Relaxed surfaces of ScAlCO (R-3m)

Miller indices refer to the conventional cell with roughly a = 3.3 Å, c = 30.1 Å. A slab's termination, or an adsorbate's site, needn't be the most stable one. Unless it was free, the lattice is the bulk crystal's, which may come from another functional.

A (01-12) slab with H added as an adsorbate (Al12C12HO12Sc12), relaxed in r2SCAN with the first 28 atoms held:
49
Lattice="6.5387 0 0 0 10.2033 0 0 0 23.3693" pbc="T T F"
Al 0 7.128 6.554
Al 3.269 7.128 6.554
O 0 8.913 6.658
O 3.269 8.913 6.658
C 1.635 6.218 6.97
C 4.904 6.218 6.97
Sc 0 4.469 7.661
Sc 3.269 4.469 7.661
Sc 1.635 9.653 7.687
Sc 4.904 9.653 7.687
C 1.635 3.035 8.328
C 4.904 3.035 8.328
O 0 0.301 8.804
O 3.269 0.301 8.804
Al 1.635 6.523 8.992
Al 4.904 6.523 8.992
Al 0 2.109 9.085
Al 3.269 2.109 9.085
O 1.635 8.358 9.313
O 4.904 8.358 9.313
C 0 5.655 9.743
C 3.269 5.655 9.743
Sc 1.635 4.054 10.435
Sc 4.904 4.054 10.435
Sc 0 9.156 10.435
Sc 3.269 9.156 10.435
C 0 2.453 11.127
C 3.269 2.453 11.127
O 1.635 9.971 11.561
O 4.904 9.959 11.563
Al 4.904 1.569 11.847
Al 3.318 6.019 11.755
Al 6.49 6.019 11.757
Al 1.634 1.588 11.867
O 3.271 7.809 12.086
O 6.537 7.81 12.086
C 4.904 5.074 12.547
C 1.634 5.167 12.545
Sc 3.322 3.554 13.156
Sc 6.487 3.555 13.156
Sc 1.635 8.7 13.172
Sc 4.904 8.669 13.187
H 1.635 5.337 13.652
C 1.635 1.909 13.902
C 4.904 1.896 13.884
O 0 9.413 14.229
O 3.269 9.412 14.229
Al 0.003 0.987 14.317
Al 3.267 0.987 14.318

A (01-12) slab with H added as an adsorbate (Al12C12HO12Sc12), relaxed in r2SCAN with the first 28 atoms held:
49
Lattice="6.5387 0 0 0 10.2033 0 0 0 23.3693" pbc="T T F"
Al 0 7.128 6.554
Al 3.269 7.128 6.554
O 0 8.913 6.658
O 3.269 8.913 6.658
C 1.635 6.218 6.97
C 4.904 6.218 6.97
Sc 0 4.469 7.661
Sc 3.269 4.469 7.661
Sc 1.635 9.653 7.687
Sc 4.904 9.653 7.687
C 1.635 3.035 8.328
C 4.904 3.035 8.328
O 0 0.301 8.804
O 3.269 0.301 8.804
Al 1.635 6.523 8.992
Al 4.904 6.523 8.992
Al 0 2.109 9.085
Al 3.269 2.109 9.085
O 1.635 8.358 9.313
O 4.904 8.358 9.313
C 0 5.655 9.743
C 3.269 5.655 9.743
Sc 1.635 4.054 10.435
Sc 4.904 4.054 10.435
Sc 0 9.156 10.435
Sc 3.269 9.156 10.435
C 0 2.453 11.127
C 3.269 2.453 11.127
O 1.634 9.97 11.527
O 4.905 9.971 11.526
Al 0.001 6.007 11.795
Al 3.271 6.024 11.79
Al 1.634 1.575 11.897
Al 4.905 1.576 11.898
O 0 7.811 12.061
O 3.271 7.823 12.068
C 1.637 5.057 12.523
C 4.904 5.057 12.523
Sc 0.001 3.529 13.227
Sc 3.269 3.606 13.221
Sc 1.618 8.746 13.207
Sc 4.923 8.751 13.207
C 1.623 1.92 13.882
C 4.917 1.918 13.883
O 0.001 9.441 14.161
O 3.269 9.44 14.221
Al 3.269 1.014 14.359
Al 0.001 1.009 14.752
H 0.005 0.905 16.349

A (01-12) slab with H added as an adsorbate (Al12C12HO12Sc12), relaxed in r2SCAN with the first 28 atoms held:
49
Lattice="6.5387 0 0 0 10.2033 0 0 0 23.3693" pbc="T T F"
Al 0 7.128 6.554
Al 3.269 7.128 6.554
O 0 8.913 6.658
O 3.269 8.913 6.658
C 1.635 6.218 6.97
C 4.904 6.218 6.97
Sc 0 4.469 7.661
Sc 3.269 4.469 7.661
Sc 1.635 9.653 7.687
Sc 4.904 9.653 7.687
C 1.635 3.035 8.328
C 4.904 3.035 8.328
O 0 0.301 8.804
O 3.269 0.301 8.804
Al 1.635 6.523 8.992
Al 4.904 6.523 8.992
Al 0 2.109 9.085
Al 3.269 2.109 9.085
O 1.635 8.358 9.313
O 4.904 8.358 9.313
C 0 5.655 9.743
C 3.269 5.655 9.743
Sc 1.635 4.054 10.435
Sc 4.904 4.054 10.435
Sc 0 9.156 10.435
Sc 3.269 9.156 10.435
C 0 2.453 11.127
C 3.269 2.453 11.127
O 4.904 9.947 11.584
O 1.634 9.978 11.641
Al 1.635 1.599 11.838
Al 0.009 5.987 11.754
Al 3.26 5.987 11.754
Al 4.904 1.57 11.851
O 0.008 7.779 12.044
O 3.261 7.779 12.043
C 4.904 5.089 12.535
C 1.635 5.063 12.561
Sc 3.325 3.647 13.143
Sc 6.485 3.646 13.143
Sc 4.904 8.552 13.142
Sc 1.635 8.55 13.167
C 4.903 1.913 13.911
C 1.634 1.784 14.011
O 3.275 9.357 14.191
O 6.532 9.358 14.19
Al 3.343 0.905 14.314
Al 6.464 0.905 14.314
H 1.637 2.741 14.576

A (01-12) slab with H added as an adsorbate (Al12C12HO12Sc12, net moment 1 μB), relaxed in HSE06+D4 with the first 28 atoms held:
49
Lattice="6.5387 0 0 0 10.2033 0 0 0 23.3693" pbc="T T F"
Al 0 7.128 6.554
Al 3.269 7.128 6.554
O 0 8.913 6.658
O 3.269 8.913 6.658
C 1.635 6.218 6.97
C 4.904 6.218 6.97
Sc 0 4.469 7.661
Sc 3.269 4.469 7.661
Sc 1.635 9.653 7.687
Sc 4.904 9.653 7.687
C 1.635 3.035 8.328
C 4.904 3.035 8.328
O 0 0.301 8.804
O 3.269 0.301 8.804
Al 1.635 6.523 8.992
Al 4.904 6.523 8.992
Al 0 2.109 9.085
Al 3.269 2.109 9.085
O 1.635 8.358 9.313
O 4.904 8.358 9.313
C 0 5.655 9.743
C 3.269 5.655 9.743
Sc 1.635 4.054 10.435
Sc 4.904 4.054 10.435
Sc 0 9.156 10.435
Sc 3.269 9.156 10.435
C 0 2.453 11.127
C 3.269 2.453 11.127
O 4.904 9.95 11.542
O 1.635 9.963 11.538
Al 3.318 6.014 11.739
Al 6.49 6.014 11.74
Al 1.634 1.593 11.85
Al 4.904 1.572 11.829
O 0.001 7.82 12.071
O 3.269 7.819 12.071
C 4.904 5.078 12.543
C 1.634 5.164 12.535
Sc 3.323 3.566 13.131
Sc 6.485 3.566 13.131
Sc 1.635 8.715 13.144
Sc 4.904 8.675 13.157
H 1.634 5.342 13.639
C 1.634 1.914 13.875
C 4.904 1.905 13.854
O 3.271 9.425 14.178
O 6.538 9.425 14.178
Al 0 1.001 14.273
Al 3.268 1.001 14.273
